Relaxed surfaces of MgC2B2 (Pbcn)

Miller indices refer to the conventional cell with roughly a = 7.3 Å, b = 5.5 Å, c = 4.7 Å. A slab's termination, or an adsorbate's site, needn't be the most stable one. Unless it was free, the lattice is the bulk crystal's, which may come from another functional.

A (100) slab (16 B, 16 C and 8 Mg atoms), relaxed in r2SCAN:
40
Lattice="4.7399 0 0 0 5.4197 0 0 0 29.0699" pbc="T T F"
Mg 3.571 2.022 7.41
C 0.389 2.057 8.928
C 2.767 3.434 8.881
C 2.742 0.708 9.043
B 1.948 2.09 8.955
B 4.368 3.437 8.984
B 1.944 4.768 8.958
B 4.338 0.685 9.052
C 0.394 4.773 9.186
Mg 1.186 0.892 10.827
Mg 3.545 4.514 10.842
C 4.359 0.682 12.581
C 1.989 4.738 12.583
B 2.783 0.667 12.656
B 0.414 2.043 12.716
B 2.783 3.377 12.724
B 0.412 4.753 12.662
C 1.989 2.028 12.795
C 4.359 3.393 12.808
Mg 3.557 1.8 14.531
Mg 1.183 3.62 14.538
C 0.381 2.027 16.262
B 1.957 2.042 16.346
C 2.751 3.392 16.274
B 4.328 0.666 16.408
B 4.326 3.377 16.353
B 1.957 4.752 16.414
C 2.751 0.682 16.487
C 0.381 4.737 16.489
Mg 1.195 0.906 18.228
Mg 3.554 4.527 18.243
C 4.346 0.646 19.884
B 0.402 4.734 20.018
C 1.998 4.712 20.027
B 2.796 0.652 20.111
B 0.372 1.983 20.086
B 2.792 3.33 20.115
C 4.351 3.363 20.142
C 1.973 1.986 20.189
Mg 1.169 3.398 21.659

A (100) slab (16 B, 16 C and 8 Mg atoms), relaxed in r2SCAN with the first 20 atoms held:
40
Lattice="4.7399 0 0 0 5.4197 0 0 0 27.3409" pbc="T T F"
Mg 1.185 0.907 10.847
Mg 3.555 4.512 10.847
C 4.362 0.682 12.576
C 1.992 4.738 12.576
B 2.786 0.667 12.659
B 0.416 2.043 12.723
B 2.786 3.377 12.723
B 0.416 4.753 12.659
C 1.992 2.028 12.806
C 4.362 3.392 12.806
Mg 3.555 1.803 14.535
Mg 1.185 3.617 14.535
C 0.378 2.028 16.264
B 1.954 2.043 16.346
C 2.748 3.392 16.264
B 4.324 3.377 16.346
B 4.324 0.667 16.411
B 1.954 4.753 16.411
C 2.748 0.682 16.493
C 0.378 4.738 16.493
Mg 3.553 1.84 7.125
Mg 1.183 3.58 7.125
C 0.387 2.028 8.904
C 2.757 3.392 8.904
B 4.333 0.667 9.001
B 1.964 2.044 8.964
B 4.334 3.376 8.964
B 1.964 4.752 9.001
C 2.756 0.683 9.057
C 0.386 4.737 9.057
Mg 1.185 0.911 18.268
Mg 3.555 4.509 18.268
C 4.362 0.673 19.997
C 1.992 4.746 19.997
B 2.803 0.689 20.088
C 1.968 2.029 20.117
C 4.338 3.391 20.117
B 0.433 4.731 20.088
B 0.405 2.051 20.159
B 2.775 3.369 20.159
